Crystal record: Mg4Hg6Te5S3Se2 (C2)

Mg4Hg6Te5S3Se2 was modelled from Mg2Zn3S4Se (I-4m2; itself a constructed crystal) by replacing Zn by Hg, then replacing 62.5% of the S by Te in an ordered pattern.

How was it computed?
The geometry is from HSE06 (VASP, 450 eV cutoff) under symmetry constraints. Values from r2SCAN (VASP) follow a separate relaxation.

Computing times, on virtual CPUs of a shared AMD EPYC server
Method | k-points | One run
HSE06 (VASP) | 2×2×2 | 7.5 min on 16 CPUs
r2SCAN (VASP) | 4×4×4 | 3.1 min on 16 CPUs
MS0 (VASP) | 4×4×4 | 4.4 min on 8 CPUs
HSE12 (VASP) | 2×2×2 | 5.1 min on 16 CPUs
One run is the wall time to compute the 20-atom cell from scratch, at fixed geometry with those k-points, plus any analysis of its bands, orbitals and charges, which differs between methods. Semilocal runs correct the energies, forces and stresses of HSE06 (VASP) for a coarse k-mesh, and a single run's time leaves them out.

Spin-orbit coupling is left out of the properties listed below, though the crystal holds Hg and Te. The formation energy's elemental references include the S8 molecule. The HSE06 k-mesh is coarse, which can put its gap about 0.1 eV off.

Where are the atoms?
The crystal is monoclinic, C2 (No. 5), with a = 6.249 Å, b = 30.804 Å, c = 6.249 Å, β = 90.1°. Its sites are Mg 4c (0.246, 0.0430, 0.243), 4c (0.229, 0.4531, 0.272); S 2a (0, 0.6960, 0), 2b (0, 0.2012, 1/2), 2b (0, 0.4074, 1/2); Te 2a (0, 0.3001, 0), 2b (0, 0.7998, 1/2), 2a (0, 0.0984, 0), 2b (0, 0.5959, 1/2), 2a (0, 0.9078, 0); Hg 4c (0.261, 0.2437, 0.237), 4c (0.238, 0.3559, 0.737), 4c (0.242, 0.1528, 0.736); Se 2a (0, 0.4979, 0), 2b (0, 0.9985, 1/2).

What does the calculation predict?
Method | Band gap (eV) | Formation energy (eV/atom) | Volume per atom (Å³) | Harmonic-mean electron mass (m_e)
HSE06 | 0.82 | −0.634 | 30.07 | n/a
r2SCAN | 0.45 | −0.619 | 30.12 | 0.074

In HSE06 the gap is direct in this ordered cell. Local-orbital WC in the program GPAW disagrees on the band gap, giving 0.00 eV. PBEsol in the program VASP disagrees on the band gap, giving 0.05 eV.

What is known of its stability?
At 0 K, the machine-learned potential PET-OMAD-S+D3(BJ) finds a vibration that is very soft or unstable. Its HSE06 energy of mixing from Mg2Hg3S4Se and Mg2Hg3Te4Se in the I-4m2 structure is +35 meV/atom.